Relaxed structures from a DFT study of Cl substituting for Cu at the (112)[1-10] symmetric tilt grain boundary in θ-CuAl2

They can include metastable forms and reference structures, such as a clean host or a free molecule. Learned potentials proposed many of the starting structures, and made any amorphous part.

A slab (92 Al, 1 Cl and 45 Cu atoms), relaxed in r2SCAN with the first 26 atoms held:
138
Lattice="8.4873 4.8752 0 0 9.7504 0 0 0 36.73" pbc="T T F"
Al 4.653 9.861 16.33
Cu 5.326 12.283 16.344
Cu 1.134 2.365 16.442
Cu 1.128 7.278 16.404
Cu 5.34 7.372 16.353
Al 7.498 8.501 16.944
Al 7.402 13.268 17.236
Al 3.289 3.054 17.622
Al 3.202 7.982 17.62
Al 0.022 5.878 18.091
Al 8.321 5.877 18.073
Cu 2.542 5.522 18.235
Cu 2.274 10.495 18.33
Al 5.314 6.227 18.544
Cu 5.461 8.673 18.502
Al 5.428 11.358 18.605
Al 1.071 3.484 19.176
Al 1.094 8.432 19.334
Cu 7.394 7.242 19.864
Cu 7.496 12.094 19.878
Cu 3.29 2.313 19.969
Cu 3.291 7.186 19.957
Al 6.75 4.679 20.083
Al 3.899 9.619 20.14
Al 6.899 9.654 20.135
Al 3.986 4.658 20.159
Al 3.205 8.313 6.542
Al 3.2 3.48 6.975
Cu 3.198 6.04 7.175
Al 7.555 6.229 7.541
Al 7.322 11.099 7.54
Al 1.127 4.961 7.658
Al 5.258 4.968 7.691
Cu 1.132 7.434 7.79
Cu 5.27 7.441 7.804
Cu 1.137 2.537 7.919
Cu 5.263 12.293 7.931
Al 1.748 9.943 7.953
Al 4.641 9.947 7.977
Al 7.39 8.646 8.603
Al 7.491 13.518 8.593
Al 3.203 7.39 9.347
Al 3.204 2.398 9.469
Cu 1.094 3.789 10.003
Cu 5.312 3.794 10.024
Al 0.334 6.22 10.022
Al 6.065 6.236 10.045
Cu 1.069 8.614 10.008
Cu 5.326 8.624 10.04
Al 0.316 1.346 10.061
Al 6.084 11.107 10.081
Al 3.201 5.056 10.683
Al 3.196 9.83 10.708
Al 7.441 8.577 11.436
Al 7.439 13.453 11.433
Al 1.839 2.513 12.094
Cu 1.074 4.945 12.102
Cu 5.318 4.96 12.131
Al 1.843 7.388 12.087
Al 4.542 7.403 12.114
Cu 1.066 9.82 12.102
Cu 5.322 9.84 12.146
Al 4.558 12.284 12.12
Al 7.44 6.225 12.747
Al 7.44 11.1 12.753
Al 3.196 4.884 13.524
Al 3.191 9.726 13.518
Al 0.258 3.644 14.149
Cu 1.068 1.267 14.179
Al 6.1 3.705 14.211
Cu 1.059 6.145 14.175
Cu 5.325 6.171 14.214
Al 0.272 8.527 14.161
Al 6.086 8.586 14.226
Cu 5.314 11.037 14.23
Al 3.187 2.528 14.852
Al 3.193 7.404 14.863
Al 7.444 5.952 15.542
Al 7.452 10.948 15.559
Al 1.78 4.774 16.07
Al 1.814 9.681 16.084
Al 4.598 4.947 16.242
Al 1.141 1.102 20.707
Al 1.188 5.894 20.692
Al 5.379 7.289 21.39
Al 5.402 12.137 21.383
Cu 7.51 6.039 22.044
Al 2.474 3.551 22.134
Cu 3.284 6.016 22.13
Al 2.49 8.414 22.133
Al 8.307 8.43 22.082
Cu 7.55 10.934 22.091
Al 8.312 13.334 22.079
Cu 3.272 10.911 22.153
Al 5.404 9.61 22.745
Al 5.403 4.74 22.778
Al 1.137 1.232 23.543
Al 1.169 6.12 23.536
Cu 7.521 4.824 24.146
Cu 7.539 9.72 24.142
Al 4.048 2.4 24.232
Cu 3.29 4.821 24.213
Al 4.028 7.266 24.237
Al 6.74 7.266 24.153
Cu 3.268 9.692 24.194
Al 6.775 12.155 24.191
Al 1.177 3.586 24.882
Al 1.138 8.465 24.909
Al 5.386 9.747 25.536
Al 5.429 4.945 25.628
Al 8.295 6.115 26.176
Cu 7.534 8.467 26.194
Al 8.346 10.988 26.227
Cu 3.3 3.663 26.342
Al 2.542 6.089 26.31
Cu 3.232 8.506 26.305
Al 2.503 10.988 26.261
Cu 7.511 13.402 26.31
Al 5.382 12.11 26.91
Al 5.436 7.311 27.018
Al 1.026 3.53 27.716
Al 1.107 8.491 27.812
Al 6.645 9.799 27.959
Al 7.249 4.977 28.42
Al 3.574 9.669 28.441
Cu 3.306 2.362 28.459
Cu 3.276 7.245 28.506
Cu 7.358 12.14 28.525
Al 3.231 4.794 28.655
Al 0.961 6.033 28.94
Al 1.213 1.175 29.044
Cu 5.317 3.755 29.225
Al 5.237 6.215 29.637
Al 7.59 7.546 29.608
Cu 5.407 8.642 29.721
Al 5.189 11.2 29.843
Al 7.447 10.177 30.54
Cl 0.582 1.73 31.244

A slab (92 Al and 46 Cu atoms), relaxed in r2SCAN with the first 26 atoms held:
138
Lattice="8.4873 4.8752 0 0 9.7504 0 0 0 36.73" pbc="T T F"
Al 4.653 9.861 16.33
Cu 5.326 12.283 16.344
Cu 1.134 2.365 16.442
Cu 1.128 7.278 16.404
Cu 5.34 7.372 16.353
Al 7.498 8.501 16.944
Al 7.402 13.268 17.236
Al 3.289 3.054 17.622
Al 3.202 7.982 17.62
Al 0.022 5.878 18.091
Al 8.321 5.877 18.073
Cu 2.542 5.522 18.235
Cu 2.274 10.495 18.33
Al 5.314 6.227 18.544
Cu 5.461 8.673 18.502
Al 5.428 11.358 18.605
Al 1.071 3.484 19.176
Al 1.094 8.432 19.334
Cu 7.394 7.242 19.864
Cu 7.496 12.094 19.878
Cu 3.29 2.313 19.969
Cu 3.291 7.186 19.957
Al 6.75 4.679 20.083
Al 3.899 9.619 20.14
Al 6.899 9.654 20.135
Al 3.986 4.658 20.159
Al 3.207 8.312 6.543
Al 3.202 3.479 6.976
Cu 3.199 6.04 7.181
Al 7.557 6.229 7.538
Al 7.324 11.099 7.542
Al 1.129 4.96 7.658
Al 5.262 4.967 7.685
Cu 1.134 7.433 7.792
Cu 5.271 7.441 7.805
Cu 1.139 2.536 7.917
Cu 5.265 12.292 7.93
Al 1.75 9.943 7.952
Al 4.643 9.947 7.976
Al 7.392 8.645 8.604
Al 7.492 13.518 8.594
Al 3.205 7.392 9.35
Al 3.205 2.398 9.47
Cu 1.094 3.788 10.003
Cu 5.311 3.795 10.022
Al 0.334 6.219 10.022
Al 6.065 6.235 10.043
Cu 1.069 8.614 10.008
Cu 5.327 8.624 10.04
Al 0.317 1.346 10.06
Al 6.084 11.108 10.081
Al 3.201 5.055 10.682
Al 3.196 9.83 10.709
Al 7.442 8.576 11.438
Al 7.438 13.454 11.433
Al 1.839 2.513 12.094
Cu 1.074 4.945 12.102
Cu 5.318 4.961 12.129
Al 1.843 7.388 12.088
Al 4.543 7.402 12.112
Cu 1.067 9.82 12.103
Cu 5.323 9.84 12.147
Al 4.558 12.284 12.119
Al 7.44 6.224 12.748
Al 7.44 11.1 12.753
Al 3.196 4.881 13.524
Al 3.192 9.726 13.518
Al 0.258 3.643 14.15
Cu 1.068 1.266 14.179
Al 6.099 3.704 14.208
Cu 1.058 6.145 14.175
Cu 5.324 6.171 14.213
Al 0.271 8.526 14.162
Al 6.087 8.585 14.226
Cu 5.314 11.037 14.23
Al 3.188 2.527 14.853
Al 3.192 7.402 14.862
Al 7.443 5.949 15.542
Al 7.452 10.948 15.561
Al 1.781 4.774 16.069
Al 1.813 9.68 16.085
Al 4.598 4.947 16.242
Al 1.132 1.106 20.709
Al 1.179 5.897 20.696
Al 5.376 7.282 21.39
Al 5.399 12.135 21.384
Al 2.477 3.545 22.122
Cu 3.275 6.016 22.124
Cu 7.499 6.03 22.07
Al 2.48 8.415 22.13
Al 8.301 8.423 22.084
Cu 3.264 10.904 22.148
Cu 7.538 10.935 22.096
Al 8.298 13.329 22.097
Al 5.391 9.608 22.735
Al 5.403 4.736 22.788
Al 1.127 1.192 23.536
Al 1.158 6.114 23.543
Cu 7.517 9.704 24.141
Al 4.055 2.392 24.22
Cu 3.289 4.817 24.206
Cu 7.524 4.816 24.196
Al 4.002 7.266 24.221
Al 6.72 7.251 24.176
Cu 3.241 9.694 24.204
Al 6.779 12.142 24.218
Al 1.161 3.562 24.742
Al 1.13 8.445 24.922
Al 5.355 9.78 25.5
Al 5.43 4.908 25.627
Cu 7.497 8.441 26.217
Al 8.361 10.965 26.233
Cu 3.359 3.629 26.331
Al 2.579 6.049 26.344
Al 8.293 6.085 26.288
Cu 3.22 8.497 26.312
Al 2.546 10.989 26.312
Cu 7.52 13.388 26.37
Al 5.347 7.284 26.922
Al 5.389 12.13 26.969
Al 1.163 3.659 27.375
Al 1.161 8.43 27.813
Al 6.516 9.861 27.881
Cu 3.312 7.22 28.536
Al 3.621 9.667 28.475
Cu 3.353 2.359 28.634
Al 7.388 4.813 28.612
Cu 7.422 12.053 28.567
Al 3.301 4.752 28.721
Al 7.5 7.497 28.803
Al 1.239 1.21 28.921
Al 1.039 6.013 28.953
Cu 5.393 3.688 29.335
Al 5.311 6.168 29.632
Cu 1.153 3.643 29.725
Cu 5.425 8.567 29.662
Al 5.358 11.105 29.959
Al 7.576 9.727 30.452

A slab (92 Al, 1 Cl and 45 Cu atoms), relaxed in r2SCAN with the first 26 atoms held:
138
Lattice="8.4873 4.8752 0 0 9.7504 0 0 0 36.73" pbc="T T F"
Al 4.653 9.861 16.33
Cu 5.326 12.283 16.344
Cu 1.134 2.365 16.442
Cu 1.128 7.278 16.404
Cu 5.34 7.372 16.353
Al 7.498 8.501 16.944
Al 7.402 13.268 17.236
Al 3.289 3.054 17.622
Al 3.202 7.982 17.62
Al 0.022 5.878 18.091
Al 8.321 5.877 18.073
Cu 2.542 5.522 18.235
Cu 2.274 10.495 18.33
Al 5.314 6.227 18.544
Cu 5.461 8.673 18.502
Al 5.428 11.358 18.605
Al 1.071 3.484 19.176
Al 1.094 8.432 19.334
Cu 7.394 7.242 19.864
Cu 7.496 12.094 19.878
Cu 3.29 2.313 19.969
Cu 3.291 7.186 19.957
Al 6.75 4.679 20.083
Al 3.899 9.619 20.14
Al 6.899 9.654 20.135
Al 3.986 4.658 20.159
Al 3.204 8.314 6.543
Al 3.199 3.48 6.974
Cu 3.197 6.041 7.178
Al 7.554 6.23 7.541
Al 7.321 11.1 7.536
Al 1.125 4.961 7.655
Al 5.257 4.968 7.69
Cu 1.132 7.435 7.79
Cu 5.268 7.442 7.804
Cu 1.135 2.538 7.918
Cu 5.262 12.293 7.929
Al 1.748 9.944 7.953
Al 4.641 9.949 7.975
Al 7.389 8.647 8.602
Al 7.49 13.518 8.593
Al 3.203 7.392 9.349
Al 3.203 2.4 9.468
Cu 1.092 3.789 10.002
Cu 5.311 3.795 10.024
Al 0.333 6.22 10.02
Al 6.063 6.237 10.044
Cu 1.068 8.614 10.008
Cu 5.325 8.626 10.039
Al 0.315 1.347 10.061
Al 6.084 11.108 10.079
Al 3.201 5.056 10.682
Al 3.194 9.832 10.708
Al 7.44 8.577 11.436
Al 7.438 13.453 11.434
Al 1.837 2.514 12.094
Cu 1.073 4.946 12.1
Cu 5.318 4.961 12.131
Al 1.842 7.388 12.087
Al 4.542 7.403 12.113
Cu 1.066 9.821 12.103
Cu 5.321 9.841 12.145
Al 4.558 12.284 12.119
Al 7.44 6.226 12.747
Al 7.44 11.1 12.753
Al 3.195 4.883 13.522
Al 3.191 9.725 13.518
Cu 1.068 1.268 14.18
Al 0.258 3.645 14.15
Al 6.1 3.705 14.211
Cu 1.058 6.144 14.174
Cu 5.325 6.171 14.215
Al 0.273 8.526 14.161
Al 6.087 8.586 14.225
Cu 5.313 11.037 14.23
Al 3.188 2.528 14.852
Al 3.192 7.403 14.862
Al 7.444 5.953 15.541
Al 7.451 10.95 15.559
Al 1.783 4.774 16.068
Al 1.815 9.68 16.085
Al 4.6 4.947 16.244
Al 1.139 1.1 20.708
Al 1.182 5.897 20.693
Al 5.377 7.283 21.389
Al 5.403 12.14 21.381
Al 2.47 3.546 22.133
Cu 3.274 6.017 22.125
Cu 7.507 6.033 22.06
Al 2.479 8.416 22.128
Al 8.306 8.425 22.084
Cu 7.546 10.938 22.09
Al 8.306 13.332 22.087
Cu 3.27 10.906 22.152
Al 5.396 9.612 22.719
Al 5.4 4.739 22.775
Al 1.128 1.222 23.546
Al 1.159 6.114 23.549
Al 6.727 7.255 24.148
Cu 7.531 9.716 24.13
Al 4.042 2.398 24.23
Cu 3.273 4.815 24.2
Cu 7.522 4.816 24.174
Al 4.002 7.262 24.231
Cu 3.234 9.691 24.201
Al 6.771 12.146 24.199
Al 1.171 3.592 24.866
Al 1.121 8.437 24.921
Al 5.364 9.764 25.45
Al 5.402 4.883 25.587
Al 8.254 6.089 26.245
Cu 7.527 8.471 26.164
Cu 3.282 3.657 26.338
Al 2.528 6.084 26.319
Cu 3.237 8.504 26.313
Al 2.479 10.997 26.256
Al 8.303 10.962 26.279
Cu 7.482 13.38 26.338
Al 5.359 7.237 26.878
Al 5.351 12.105 26.912
Al 1.071 3.718 27.694
Al 1.124 8.425 27.786
Al 6.384 9.715 27.86
Cu 7.447 7.393 28.436
Cu 3.319 2.401 28.503
Al 3.567 9.711 28.458
Cu 7.36 12.042 28.51
Al 7.362 4.835 28.571
Cu 3.278 7.285 28.559
Al 1.147 1.259 28.733
Al 3.338 4.84 28.656
Al 1.023 6.065 29.042
Cu 5.363 3.729 29.302
Al 5.415 6.315 29.504
Al 5.352 11.129 29.841
Al 7.527 9.409 30.168
Al 4.735 8.57 30.641
Cl 3.726 8.609 32.516

A slab (92 Al and 46 Cu atoms), relaxed in r2SCAN with the first 26 atoms held:
138
Lattice="8.4873 4.8752 0 0 9.7504 0 0 0 36.73" pbc="T T F"
Al 4.653 9.861 16.33
Cu 5.326 12.283 16.344
Cu 1.134 2.365 16.442
Cu 1.128 7.278 16.404
Cu 5.34 7.372 16.353
Al 7.498 8.501 16.944
Al 7.402 13.268 17.236
Al 3.289 3.054 17.622
Al 3.202 7.982 17.62
Al 0.022 5.878 18.091
Al 8.321 5.877 18.073
Cu 2.542 5.522 18.235
Cu 2.274 10.495 18.33
Al 5.314 6.227 18.544
Cu 5.461 8.673 18.502
Al 5.428 11.358 18.605
Al 1.071 3.484 19.176
Al 1.094 8.432 19.334
Cu 7.394 7.242 19.864
Cu 7.496 12.094 19.878
Cu 3.29 2.313 19.969
Cu 3.291 7.186 19.957
Al 6.75 4.679 20.083
Al 3.899 9.619 20.14
Al 6.899 9.654 20.135
Al 3.986 4.658 20.159
Al 3.205 8.311 6.54
Al 3.2 3.477 6.974
Cu 3.198 6.039 7.177
Al 7.555 6.227 7.542
Al 7.322 11.097 7.542
Al 1.128 4.959 7.66
Al 5.258 4.965 7.691
Cu 1.132 7.432 7.792
Cu 5.269 7.44 7.805
Cu 1.136 2.535 7.919
Cu 5.263 12.291 7.932
Al 1.749 9.941 7.954
Al 4.64 9.946 7.977
Al 7.39 8.644 8.604
Al 7.49 13.516 8.596
Al 3.203 7.391 9.347
Al 3.204 2.397 9.469
Cu 1.092 3.787 10.004
Cu 5.31 3.793 10.025
Al 0.333 6.218 10.023
Al 6.063 6.235 10.046
Cu 1.068 8.612 10.009
Cu 5.325 8.623 10.041
Al 0.315 1.343 10.062
Al 6.084 11.107 10.081
Al 3.2 5.055 10.682
Al 3.195 9.829 10.71
Al 7.44 8.575 11.439
Al 7.437 13.453 11.434
Al 1.838 2.511 12.095
Cu 1.074 4.944 12.102
Cu 5.316 4.96 12.132
Al 1.843 7.387 12.088
Al 4.542 7.402 12.114
Cu 1.066 9.818 12.105
Cu 5.323 9.839 12.147
Al 4.557 12.282 12.12
Al 7.44 6.223 12.748
Al 7.441 11.099 12.754
Al 3.195 4.88 13.525
Al 3.192 9.724 13.519
Cu 1.068 1.266 14.181
Al 0.259 3.643 14.151
Al 6.098 3.704 14.209
Cu 1.059 6.143 14.175
Cu 5.324 6.17 14.215
Al 0.272 8.525 14.164
Al 6.089 8.585 14.225
Cu 5.314 11.036 14.231
Al 3.188 2.526 14.853
Al 3.192 7.403 14.864
Al 7.443 5.95 15.542
Al 7.452 10.95 15.561
Al 1.783 4.773 16.07
Al 1.813 9.68 16.086
Al 4.601 4.946 16.243
Al 1.132 1.105 20.708
Al 1.177 5.894 20.699
Al 5.378 7.278 21.39
Al 5.4 12.14 21.382
Al 2.475 3.542 22.127
Cu 3.273 6.011 22.124
Cu 7.505 6.031 22.074
Al 2.482 8.412 22.126
Al 8.304 8.423 22.088
Cu 3.264 10.906 22.134
Cu 7.539 10.938 22.106
Al 8.303 13.336 22.094
Al 5.402 9.609 22.71
Al 5.405 4.736 22.788
Al 1.14 1.209 23.553
Al 1.168 6.112 23.555
Al 4.052 2.394 24.217
Cu 3.278 4.81 24.206
Cu 7.529 4.826 24.202
Al 4.033 7.247 24.196
Al 6.754 7.266 24.195
Cu 3.268 9.694 24.178
Cu 7.553 9.705 24.153
Al 6.784 12.155 24.22
Al 1.168 3.566 24.824
Al 1.139 8.453 24.912
Al 5.443 9.774 25.434
Al 5.418 4.896 25.613
Cu 3.235 8.448 26.239
Cu 3.348 3.63 26.341
Al 2.55 6.052 26.345
Al 8.258 6.112 26.306
Cu 7.492 8.514 26.268
Al 2.486 10.974 26.274
Al 8.304 10.964 26.29
Cu 7.554 13.397 26.363
Al 5.431 7.247 26.934
Al 5.452 12.11 26.919
Al 1.141 3.604 27.49
Al 4.443 9.751 27.819
Al 1.272 8.575 27.866
Cu 3.391 2.281 28.524
Cu 3.371 7.329 28.544
Al 7.181 9.705 28.513
Cu 7.459 12.129 28.532
Al 7.417 4.821 28.6
Cu 7.484 7.305 28.606
Al 3.31 4.745 28.716
Al 1.099 6.111 28.925
Al 1.167 1.311 29.014
Cu 5.407 3.676 29.284
Al 5.388 6.123 29.538
Cu 3.026 9.657 29.669
Al 5.338 11.13 29.928
Al 5.257 8.553 30.13
Al 0.902 3.721 30.157
